Relaxed crystal structures

CdGa4As4S (I-4), relaxed in r2SCAN+rVV10:
{"group": "I-4", "cell": {"a": 8.995, "c": 5.694}, "sites": [["Cd", "2a", 0, 0, 0], ["Ga", "8g", 0.1992, 0.4007, 0.0032], ["As", "8g", 0.1059, 0.2101, 0.2646], ["S", "2d", 0, 0.5, 0.75]]}
